Relaxed structures from a DFT study of Mg on Ni's site at the 1/2⟨110⟩ edge dislocation in Ni (Fm-3m)

They can include metastable forms and reference structures, such as a clean host or a free molecule. Learned potentials proposed many of the starting structures, and made any amorphous part.

The defect in the dipole's cell (MgNi743, net moment 476.6 μB), relaxed in RPBE with the first 502 atoms held:
744
Lattice="39.1815 0 0 0.065 24.6281 2.177 0 0 8.7077" pbc="T T T"
Ni 13.014 1.258 0.639
Ni 28.683 6.847 0.636
Ni 23.668 6.92 0.636
Ni 26.174 6.865 0.636
Ni 31.193 6.863 0.636
Ni 33.701 6.915 0.635
Ni 21.172 7.009 0.636
Ni 36.202 7.001 0.634
Ni 18.698 7.128 0.649
Ni 38.684 7.111 0.64
Ni 26.06 0.731 0.725
Ni 28.665 0.705 0.728
Ni 31.269 0.728 0.726
Ni 23.46 0.802 0.715
Ni 33.866 0.796 0.716
Ni 20.858 0.911 0.698
Ni 36.464 0.9 0.699
Ni 18.248 1.038 0.679
Ni 39.068 1.021 0.682
Ni 15.633 1.165 0.658
Ni 1.95 7.242 0.672
Ni 16.267 7.271 0.694
Ni 4.35 7.377 0.751
Ni 13.881 7.39 0.792
Ni 6.726 7.414 0.866
Ni 9.112 7.386 0.933
Ni 11.504 7.396 0.901
Ni 17.029 3.124 1.344
Ni 3.725 3.226 1.322
Ni 14.4 3.247 1.309
Ni 6.372 3.305 1.284
Ni 9.052 3.316 1.261
Ni 11.738 3.307 1.273
Ni 25.069 15.135 1.347
Ni 24.807 2.797 1.403
Ni 27.382 2.752 1.409
Ni 29.956 2.751 1.409
Ni 32.53 2.794 1.404
Ni 22.227 2.881 1.39
Ni 35.106 2.874 1.392
Ni 19.637 2.994 1.37
Ni 37.691 2.981 1.375
Ni 1.107 3.103 1.352
Ni 24.971 8.947 1.364
Ni 27.45 8.913 1.356
Ni 29.931 8.911 1.356
Ni 32.411 8.943 1.363
Ni 22.498 9.021 1.375
Ni 34.887 9.013 1.372
Ni 20.04 9.131 1.393
Ni 37.35 9.117 1.386
Ni 0.614 9.246 1.412
Ni 17.6 9.268 1.424
Ni 32.336 15.127 1.351
Ni 22.64 15.215 1.405
Ni 34.765 15.207 1.408
Ni 20.211 15.354 1.45
Ni 15.171 9.404 1.471
Ni 12.743 9.474 1.529
Ni 17.768 15.489 1.479
Ni 7.706 5.32 1.839
Ni 10.4 5.315 1.826
Ni 4.979 5.29 1.928
Ni 13.115 5.297 1.888
Ni 28.704 17.22 1.934
Ni 18.449 5.08 2.047
Ni 2.304 5.186 2.016
Ni 15.824 5.208 1.991
Ni 26.314 17.205 1.98
Ni 31.092 17.194 1.988
Ni 26.131 4.813 2.101
Ni 28.675 4.793 2.104
Ni 31.219 4.811 2.102
Ni 23.583 4.872 2.093
Ni 33.765 4.868 2.095
Ni 21.026 4.964 2.076
Ni 36.318 4.956 2.081
Ni 38.884 5.065 2.058
Ni 23.775 11.042 2.103
Ni 26.235 10.99 2.083
Ni 28.695 10.974 2.074
Ni 31.156 10.986 2.083
Ni 33.618 11.035 2.101
Ni 21.322 11.14 2.126
Ni 36.073 11.129 2.122
Ni 23.938 17.223 2.092
Ni 33.468 17.216 2.102
Ni 18.88 11.273 2.152
Ni 16.441 11.41 2.183
Ni 21.547 17.353 2.184
Ni 19.109 17.493 2.223
Ni 27.405 23.308 2.239
Ni 30.05 23.306 2.238
Ni 24.772 23.355 2.228
Ni 32.679 23.351 2.227
Ni 35.293 23.446 2.207
Ni 22.154 23.455 2.208
Ni 19.539 23.582 2.188
Ni 16.931 23.709 2.169
Ni 16.941 1.103 2.846
Ni 14.324 1.217 2.825
Ni 29.938 6.85 2.813
Ni 24.92 6.888 2.813
Ni 27.428 6.852 2.813
Ni 32.447 6.885 2.813
Ni 22.418 6.961 2.812
Ni 34.953 6.954 2.812
Ni 19.931 7.065 2.817
Ni 37.446 7.053 2.812
Ni 0.732 7.174 2.829
Ni 17.476 7.196 2.843
Ni 27.479 13.049 2.788
Ni 29.92 13.046 2.789
Ni 25.035 13.074 2.814
Ni 32.365 13.067 2.815
Ni 34.812 13.142 2.85
Ni 22.589 13.151 2.85
Ni 27.362 0.712 2.904
Ni 29.968 0.711 2.905
Ni 24.76 0.761 2.898
Ni 32.568 0.757 2.899
Ni 35.164 0.845 2.885
Ni 22.16 0.853 2.884
Ni 19.554 0.973 2.865
Ni 37.765 0.959 2.868
Ni 3.156 7.313 2.882
Ni 15.07 7.342 2.914
Ni 20.15 13.279 2.883
Ni 17.709 13.417 2.911
Ni 5.539 7.412 2.986
Ni 12.693 7.405 3.028
Ni 20.642 19.477 3.014
Ni 18.051 19.599 2.978
Ni 7.917 7.398 3.088
Ni 10.31 7.385 3.107
Ni 34.149 19.347 3.078
Ni 23.295 19.355 3.089
Ni 26.022 19.294 3.191
Ni 28.723 19.287 3.222
Ni 31.426 19.287 3.182
Ni 7.709 3.316 3.446
Ni 10.396 3.313 3.439
Ni 38.988 3.041 3.541
Ni 18.335 3.058 3.535
Ni 2.413 3.166 3.515
Ni 15.718 3.189 3.505
Ni 5.044 3.275 3.48
Ni 13.074 3.287 3.467
Ni 26.21 8.926 3.536
Ni 28.69 8.908 3.532
Ni 31.171 8.923 3.536
Ni 23.733 8.979 3.546
Ni 33.65 8.973 3.544
Ni 26.282 15.124 3.499
Ni 28.702 15.123 3.478
Ni 31.123 15.117 3.502
Ni 28.669 2.746 3.586
Ni 23.518 2.835 3.574
Ni 26.095 2.769 3.584
Ni 31.243 2.767 3.585
Ni 33.817 2.83 3.576
Ni 20.934 2.935 3.558
Ni 36.397 2.925 3.561
Ni 21.267 9.072 3.56
Ni 36.121 9.061 3.555
Ni 18.818 9.197 3.583
Ni 38.576 9.179 3.574
Ni 16.385 9.34 3.623
Ni 23.854 15.164 3.553
Ni 33.551 15.156 3.557
Ni 21.427 15.282 3.606
Ni 35.98 15.273 3.609
Ni 18.992 15.424 3.644
Ni 13.957 9.45 3.677
Ni 16.54 15.546 3.665
Ni 32.739 21.32 3.747
Ni 22.068 21.431 3.714
Ni 35.373 21.423 3.711
Ni 19.453 21.563 3.685
Ni 16.857 21.684 3.663
Ni 24.708 21.325 3.751
Ni 27.382 21.292 3.781
Ni 30.07 21.288 3.779
Ni 9.055 5.318 4.001
Ni 11.751 5.312 4.023
Ni 6.346 5.315 4.052
Ni 14.48 5.262 4.12
Ni 27.507 17.217 4.121
Ni 29.9 17.211 4.126
Ni 19.742 5.019 4.241
Ni 37.598 5.008 4.248
Ni 0.997 5.125 4.218
Ni 17.145 5.144 4.201
Ni 3.63 5.245 4.156
Ni 25.125 17.199 4.21
Ni 32.28 17.189 4.22
Ni 24.858 4.838 4.275
Ni 27.404 4.798 4.28
Ni 29.947 4.797 4.28
Ni 32.491 4.835 4.277
Ni 22.306 4.915 4.263
Ni 35.04 4.909 4.266
Ni 25.005 11.011 4.269
Ni 27.465 10.979 4.253
Ni 29.926 10.977 4.254
Ni 32.387 11.005 4.269
Ni 22.548 11.086 4.291
Ni 34.847 11.077 4.288
Ni 20.1 11.204 4.315
Ni 37.297 11.19 4.31
Ni 17.661 11.343 4.344
Ni 22.747 17.28 4.322
Ni 34.66 17.274 4.329
Ni 15.63 23.765 4.337
Ni 15.22 11.467 4.377
Ni 20.335 17.426 4.386
Ni 17.874 17.554 4.407
Ni 26.086 23.325 4.412
Ni 28.728 23.302 4.417
Ni 31.367 23.322 4.411
Ni 23.463 23.399 4.395
Ni 33.986 23.393 4.394
Ni 20.846 23.517 4.375
Ni 36.598 23.506 4.375
Ni 18.234 23.647 4.355
Ni 18.248 1.038 5.032
Ni 39.068 1.021 5.036
Ni 15.633 1.165 5.012
Ni 13.014 1.258 4.993
Ni 28.683 6.847 4.99
Ni 23.668 6.92 4.989
Ni 26.174 6.865 4.99
Ni 31.193 6.863 4.99
Ni 33.701 6.915 4.989
Ni 21.172 7.009 4.99
Ni 36.202 7.001 4.988
Ni 18.698 7.128 5.003
Ni 38.684 7.111 4.994
Ni 1.95 7.242 5.026
Ni 16.267 7.271 5.048
Ni 28.699 13.046 4.962
Ni 23.811 13.104 5.009
Ni 26.257 13.056 4.975
Ni 31.142 13.051 4.976
Ni 33.589 13.097 5.01
Ni 21.369 13.211 5.044
Ni 36.033 13.2 5.043
Ni 26.06 0.731 5.079
Ni 28.665 0.706 5.082
Ni 31.269 0.728 5.08
Ni 23.46 0.802 5.069
Ni 33.866 0.796 5.069
Ni 20.858 0.911 5.052
Ni 36.464 0.9 5.053
Ni 4.35 7.376 5.105
Ni 13.881 7.39 5.146
Ni 18.93 13.349 5.075
Ni 16.486 13.479 5.1
Ni 16.768 19.653 5.144
Ni 6.726 7.414 5.22
Ni 21.957 19.413 5.221
Ni 35.48 19.403 5.214
Ni 19.341 19.54 5.171
Ni 9.112 7.386 5.287
Ni 11.504 7.395 5.255
Ni 24.656 19.314 5.321
Ni 32.793 19.306 5.309
Ni 27.377 19.29 5.393
Ni 30.069 19.285 5.389
Ni 6.372 3.305 5.638
Ni 9.051 3.316 5.615
Ni 11.738 3.307 5.626
Ni 22.227 2.881 5.744
Ni 35.106 2.874 5.746
Ni 19.637 2.994 5.724
Ni 37.691 2.981 5.728
Ni 1.107 3.103 5.706
Ni 17.029 3.124 5.698
Ni 3.725 3.226 5.675
Ni 14.4 3.247 5.663
Ni 24.971 8.947 5.717
Ni 27.45 8.913 5.71
Ni 29.931 8.911 5.71
Ni 32.411 8.943 5.716
Ni 22.498 9.021 5.729
Ni 34.887 9.013 5.726
Ni 20.04 9.131 5.746
Ni 37.35 9.117 5.739
Ni 25.069 15.135 5.701
Ni 27.492 15.124 5.66
Ni 29.911 15.119 5.662
Ni 32.336 15.127 5.705
Ni 24.807 2.797 5.757
Ni 27.382 2.752 5.762
Ni 29.956 2.751 5.763
Ni 32.53 2.794 5.758
Ni 0.614 9.246 5.765
Ni 17.6 9.268 5.778
Ni 15.171 9.404 5.825
Ni 22.64 15.215 5.758
Ni 34.765 15.207 5.761
Ni 20.211 15.354 5.804
Ni 17.768 15.489 5.833
Ni 18.153 21.625 5.85
Ni 12.743 9.474 5.883
Ni 26.041 21.301 5.946
Ni 31.409 21.295 5.943
Ni 23.384 21.371 5.908
Ni 34.06 21.365 5.905
Ni 20.758 21.497 5.875
Ni 28.726 21.289 5.962
Ni 7.706 5.32 6.193
Ni 10.4 5.315 6.18
Ni 13.115 5.297 6.241
Ni 15.824 5.208 6.345
Ni 4.98 5.29 6.282
Ni 26.314 17.205 6.333
Ni 28.704 17.22 6.288
Ni 31.092 17.194 6.342
Ni 23.583 4.872 6.447
Ni 33.765 4.868 6.449
Ni 21.026 4.964 6.43
Ni 36.318 4.956 6.435
Ni 18.449 5.08 6.401
Ni 38.884 5.065 6.412
Ni 2.304 5.186 6.37
Ni 26.235 10.99 6.437
Ni 28.695 10.974 6.428
Ni 31.156 10.986 6.437
Ni 23.938 17.223 6.446
Ni 26.131 4.813 6.455
Ni 28.675 4.793 6.458
Ni 31.219 4.811 6.456
Ni 23.775 11.042 6.457
Ni 33.618 11.035 6.455
Ni 21.322 11.14 6.479
Ni 36.073 11.129 6.476
Ni 18.88 11.273 6.506
Ni 16.441 11.41 6.537
Ni 33.468 17.216 6.456
Ni 21.547 17.353 6.537
Ni 19.539 23.582 6.542
Ni 16.931 23.709 6.523
Ni 19.109 17.493 6.577
Ni 27.405 23.308 6.593
Ni 30.05 23.306 6.592
Ni 24.772 23.355 6.582
Ni 32.679 23.351 6.581
Ni 35.293 23.446 6.561
Ni 22.154 23.455 6.562
Ni 27.479 13.049 7.142
Ni 29.92 13.046 7.142
Ni 35.164 0.845 7.239
Ni 22.16 0.853 7.238
Ni 19.554 0.973 7.219
Ni 37.765 0.959 7.222
Ni 16.941 1.103 7.2
Ni 14.324 1.217 7.179
Ni 29.938 6.85 7.167
Ni 24.92 6.888 7.167
Ni 27.428 6.852 7.167
Ni 32.447 6.885 7.167
Ni 22.418 6.961 7.166
Ni 34.953 6.954 7.166
Ni 19.931 7.065 7.171
Ni 37.446 7.053 7.167
Ni 0.732 7.174 7.183
Ni 17.476 7.196 7.197
Ni 3.156 7.313 7.236
Ni 25.035 13.074 7.168
Ni 32.365 13.067 7.169
Ni 34.812 13.142 7.204
Ni 22.589 13.151 7.204
Ni 20.15 13.279 7.237
Ni 27.362 0.712 7.258
Ni 29.968 0.711 7.259
Ni 24.76 0.761 7.252
Ni 32.568 0.757 7.253
Ni 15.07 7.342 7.268
Ni 5.539 7.412 7.34
Ni 17.709 13.417 7.265
Ni 18.051 19.599 7.332
Ni 7.917 7.398 7.442
Ni 12.694 7.405 7.382
Ni 34.149 19.347 7.432
Ni 23.294 19.354 7.442
Ni 20.642 19.477 7.368
Ni 10.31 7.385 7.461
Ni 26.022 19.294 7.545
Ni 31.426 19.287 7.536
Ni 28.723 19.288 7.576
Ni 5.044 3.275 7.834
Ni 7.709 3.316 7.8
Ni 10.396 3.314 7.793
Ni 13.074 3.287 7.821
Ni 28.702 15.123 7.833
Ni 28.669 2.746 7.94
Ni 23.518 2.835 7.928
Ni 26.095 2.769 7.938
Ni 31.243 2.767 7.939
Ni 33.817 2.83 7.93
Ni 20.934 2.935 7.912
Ni 36.397 2.925 7.915
Ni 38.988 3.041 7.895
Ni 18.335 3.058 7.889
Ni 2.413 3.167 7.869
Ni 15.718 3.19 7.859
Ni 26.21 8.926 7.89
Ni 28.69 8.908 7.886
Ni 31.171 8.923 7.89
Ni 23.733 8.979 7.9
Ni 33.65 8.973 7.898
Ni 21.267 9.072 7.914
Ni 36.121 9.061 7.909
Ni 18.818 9.197 7.937
Ni 38.576 9.179 7.928
Ni 26.282 15.124 7.853
Ni 31.123 15.117 7.856
Ni 23.854 15.164 7.907
Ni 33.551 15.156 7.911
Ni 16.385 9.34 7.977
Ni 13.957 9.45 8.031
Ni 21.427 15.282 7.961
Ni 35.98 15.273 7.963
Ni 18.992 15.424 7.998
Ni 16.54 15.546 8.019
Ni 19.453 21.563 8.038
Ni 16.857 21.684 8.016
Ni 24.707 21.325 8.105
Ni 27.382 21.292 8.135
Ni 30.069 21.288 8.133
Ni 32.739 21.32 8.101
Ni 22.068 21.431 8.067
Ni 35.373 21.423 8.065
Ni 6.346 5.315 8.406
Ni 9.054 5.318 8.355
Ni 11.751 5.312 8.377
Ni 3.63 5.245 8.51
Ni 14.48 5.262 8.474
Ni 27.507 17.217 8.475
Ni 29.901 17.211 8.48
Ni 24.858 4.838 8.629
Ni 27.404 4.798 8.634
Ni 29.947 4.797 8.635
Ni 32.491 4.835 8.631
Ni 22.306 4.915 8.617
Ni 35.04 4.909 8.62
Ni 19.742 5.019 8.595
Ni 37.598 5.008 8.602
Ni 0.997 5.125 8.572
Ni 17.145 5.144 8.556
Ni 25.005 11.011 8.623
Ni 27.465 10.979 8.608
Ni 29.926 10.976 8.608
Ni 32.387 11.005 8.623
Ni 22.548 11.086 8.645
Ni 34.847 11.077 8.642
Ni 25.125 17.2 8.564
Ni 32.28 17.189 8.575
Ni 20.1 11.204 8.669
Ni 37.297 11.19 8.664
Ni 17.661 11.343 8.698
Ni 15.22 11.467 8.731
Ni 22.747 17.28 8.676
Ni 34.66 17.274 8.683
Ni 20.335 17.426 8.74
Ni 23.463 23.399 8.749
Ni 33.986 23.393 8.749
Ni 20.846 23.517 8.729
Ni 36.598 23.506 8.729
Ni 18.234 23.647 8.709
Ni 15.63 23.765 8.691
Ni 17.874 17.554 8.761
Ni 26.086 23.325 8.766
Ni 28.728 23.303 8.771
Ni 31.367 23.322 8.765
Ni 28.699 13.046 9.315
Ni 26.258 13.056 9.329
Ni 31.142 13.051 9.331
Ni 23.811 13.104 9.363
Ni 33.589 13.097 9.364
Ni 21.369 13.211 9.398
Ni 36.033 13.2 9.397
Ni 18.93 13.349 9.429
Ni 16.486 13.479 9.454
Ni 19.341 19.54 9.525
Ni 16.768 19.653 9.498
Ni 21.957 19.413 9.576
Ni 35.48 19.403 9.569
Ni 24.656 19.314 9.675
Ni 27.377 19.289 9.747
Ni 30.069 19.285 9.744
Ni 32.793 19.306 9.663
Ni 27.492 15.124 10.014
Ni 29.911 15.119 10.016
Ni 20.758 21.497 10.229
Ni 18.153 21.625 10.204
Ni 26.041 21.301 10.3
Ni 28.726 21.289 10.316
Ni 31.409 21.295 10.297
Ni 23.384 21.371 10.262
Ni 34.06 21.365 10.259
Ni 5.108 1.247 0.642
Ni 7.735 1.298 0.629
Ni 10.381 1.301 0.629
Ni 2.493 1.146 0.663
Ni 3.045 9.379 1.455
Ni 5.475 9.469 1.511
Ni 37.192 15.341 1.451
Ni 0.451 15.469 1.478
Ni 2.909 15.575 1.494
Ni 5.37 15.609 1.494
Ni 7.898 15.645 1.502
Ni 15.311 15.594 1.495
Ni 10.365 15.689 1.512
Ni 12.841 15.66 1.504
Ni 7.901 9.483 1.559
Ni 10.321 9.478 1.566
Ni 38.518 11.255 2.146
Ni 6.52 23.876 2.14
Ni 9.126 23.906 2.138
Ni 11.729 23.88 2.142
Ni 1.776 11.388 2.175
Ni 4.219 11.492 2.211
Ni 6.667 11.544 2.245
Ni 13.998 11.509 2.218
Ni 35.859 17.344 2.189
Ni 38.295 17.478 2.226
Ni 1.574 17.59 2.234
Ni 16.634 17.608 2.233
Ni 4.045 17.679 2.233
Mg 6.609 17.742 2.236
Ni 11.655 17.743 2.233
Ni 14.142 17.693 2.233
Ni 9.175 17.759 2.233
Ni 37.902 23.568 2.189
Ni 1.324 23.691 2.17
Ni 3.92 23.803 2.152
Ni 14.33 23.814 2.152
Ni 9.112 11.552 2.264
Ni 11.552 11.55 2.251
Ni 3.8 1.201 2.83
Ni 6.418 1.279 2.811
Ni 9.056 1.304 2.805
Ni 11.701 1.286 2.81
Ni 1.188 1.085 2.85
Ni 37.252 13.265 2.881
Ni 0.511 13.398 2.909
Ni 2.961 13.516 2.932
Ni 15.261 13.53 2.934
Ni 10.406 19.814 2.943
Ni 12.946 19.776 2.949
Ni 5.418 13.582 2.956
Ni 7.883 13.614 2.972
Ni 10.342 13.628 2.971
Ni 12.803 13.599 2.956
Ni 36.788 19.465 3.011
Ni 0.187 19.584 2.979
Ni 2.743 19.69 2.958
Ni 15.492 19.702 2.959
Ni 5.27 19.809 2.959
Ni 7.883 19.854 2.954
Ni 1.831 9.314 3.608
Ni 38.414 15.408 3.644
Ni 6.549 21.844 3.634
Ni 11.705 21.845 3.639
Ni 14.276 21.781 3.647
Ni 9.141 21.881 3.64
Ni 4.26 9.435 3.659
Ni 6.689 9.484 3.716
Ni 9.112 9.48 3.745
Ni 11.531 9.48 3.729
Ni 1.685 15.53 3.664
Ni 4.163 15.631 3.673
Ni 6.634 15.633 3.719
Ni 14.074 15.633 3.677
Ni 9.106 15.706 3.686
Ni 11.597 15.683 3.686
Ni 37.98 21.549 3.685
Ni 1.387 21.669 3.664
Ni 3.956 21.786 3.652
Ni 0.557 11.322 4.337
Ni 2.619 23.753 4.341
Ni 5.22 23.846 4.322
Ni 7.822 23.898 4.315
Ni 10.432 23.901 4.319
Ni 13.032 23.854 4.324
Ni 2.997 11.449 4.369
Ni 5.443 11.526 4.406
Ni 12.775 11.536 4.413
Ni 7.891 11.552 4.435
Ni 10.331 11.557 4.437
Ni 37.073 17.414 4.389
Ni 0.349 17.538 4.411
Ni 2.835 17.641 4.412
Ni 12.891 17.723 4.411
Ni 15.389 17.654 4.41
Ni 10.387 17.757 4.411
Ni 39.202 23.632 4.357
Ni 5.325 17.712 4.452
Ni 7.893 17.753 4.453
Ni 2.495 1.143 5.016
Ni 5.108 1.246 4.995
Ni 7.734 1.297 4.982
Ni 10.379 1.299 4.982
Ni 38.472 13.332 5.072
Ni 1.734 13.46 5.097
Ni 4.19 13.561 5.119
Ni 9.111 13.631 5.149
Ni 11.573 13.617 5.141
Ni 14.033 13.571 5.122
Ni 1.471 19.638 5.145
Ni 4.019 19.734 5.128
Ni 14.216 19.742 5.129
Ni 6.578 19.78 5.1
Ni 9.133 19.819 5.118
Ni 11.672 19.798 5.122
Ni 6.651 13.594 5.154
Ni 38.085 19.526 5.169
Ni 3.046 9.381 5.808
Ni 37.194 15.341 5.805
Ni 0.455 15.471 5.833
Ni 2.915 15.579 5.846
Ni 15.309 15.595 5.848
Ni 2.679 21.722 5.835
Ni 15.566 21.736 5.831
Ni 5.262 21.804 5.809
Ni 12.989 21.817 5.82
Ni 7.838 21.852 5.803
Ni 10.417 21.859 5.817
Ni 5.475 9.47 5.866
Ni 7.902 9.484 5.913
Ni 10.321 9.48 5.919
Ni 5.392 15.651 5.871
Ni 7.876 15.688 5.879
Ni 10.359 15.692 5.863
Ni 12.837 15.662 5.859
Ni 36.679 21.486 5.874
Ni 0.096 21.61 5.851
Ni 38.517 11.254 6.499
Ni 1.775 11.387 6.528
Ni 35.86 17.345 6.543
Ni 37.901 23.569 6.543
Ni 1.322 23.692 6.526
Ni 3.923 23.797 6.506
Ni 14.331 23.814 6.507
Ni 6.521 23.874 6.491
Ni 9.124 23.899 6.492
Ni 11.732 23.882 6.497
Ni 4.219 11.497 6.563
Ni 6.668 11.546 6.601
Ni 11.553 11.549 6.604
Ni 13.998 11.509 6.572
Ni 9.111 11.559 6.616
Ni 38.298 17.478 6.58
Ni 1.589 17.591 6.588
Ni 16.634 17.608 6.587
Ni 4.074 17.68 6.587
Ni 6.608 17.736 6.586
Ni 11.64 17.743 6.587
Ni 14.139 17.693 6.587
Ni 9.146 17.758 6.587
Ni 1.189 1.083 7.203
Ni 3.8 1.201 7.183
Ni 6.418 1.279 7.165
Ni 9.056 1.304 7.158
Ni 11.7 1.285 7.163
Ni 37.252 13.265 7.235
Ni 0.51 13.397 7.261
Ni 2.958 13.513 7.283
Ni 15.261 13.53 7.288
Ni 5.419 13.59 7.313
Ni 7.883 13.624 7.329
Ni 10.346 13.625 7.322
Ni 12.805 13.598 7.309
Ni 0.191 19.583 7.332
Ni 2.75 19.687 7.315
Ni 15.491 19.701 7.312
Ni 5.303 19.765 7.286
Ni 7.852 19.808 7.282
Ni 10.398 19.811 7.3
Ni 12.942 19.774 7.302
Ni 36.789 19.465 7.364
Ni 1.831 9.314 7.962
Ni 4.26 9.435 8.012
Ni 38.412 15.408 7.998
Ni 1.681 15.528 8.018
Ni 4.146 15.616 8.032
Ni 14.075 15.633 8.031
Ni 9.124 15.69 8.046
Ni 11.6 15.681 8.04
Ni 37.981 21.549 8.039
Ni 1.392 21.667 8.018
Ni 3.976 21.764 7.999
Ni 11.7 21.842 7.993
Ni 14.276 21.78 8.001
Ni 6.55 21.851 7.974
Ni 9.123 21.858 7.988
Ni 6.689 9.484 8.069
Ni 9.112 9.479 8.098
Ni 11.531 9.479 8.083
Ni 6.634 15.685 8.057
Ni 0.555 11.321 8.69
Ni 2.995 11.444 8.721
Ni 37.073 17.414 8.743
Ni 5.327 17.712 8.722
Ni 7.891 17.752 8.722
Ni 39.204 23.631 8.711
Ni 2.625 23.746 8.692
Ni 5.22 23.845 8.675
Ni 7.823 23.896 8.668
Ni 10.427 23.895 8.67
Ni 13.031 23.853 8.677
Ni 5.443 11.523 8.759
Ni 7.891 11.549 8.788
Ni 12.776 11.534 8.766
Ni 10.334 11.551 8.79
Ni 0.349 17.537 8.761
Ni 2.836 17.637 8.764
Ni 12.891 17.722 8.762
Ni 15.389 17.654 8.764
Ni 10.387 17.753 8.763
Ni 38.471 13.332 9.426
Ni 6.578 19.833 9.438
Ni 1.73 13.457 9.45
Ni 4.179 13.539 9.469
Ni 6.651 13.601 9.494
Ni 9.123 13.608 9.499
Ni 11.577 13.614 9.494
Ni 14.034 13.57 9.476
Ni 38.086 19.525 9.522
Ni 1.474 19.636 9.498
Ni 4.042 19.72 9.485
Ni 14.215 19.742 9.483
Ni 9.112 19.804 9.476
Ni 11.668 19.796 9.476
Ni 36.679 21.485 10.227
Ni 0.098 21.609 10.204
Ni 2.686 21.718 10.183
Ni 15.565 21.736 10.185
Ni 5.26 21.814 10.169
Ni 12.987 21.816 10.172
Ni 7.839 21.862 10.163
Ni 10.41 21.855 10.165
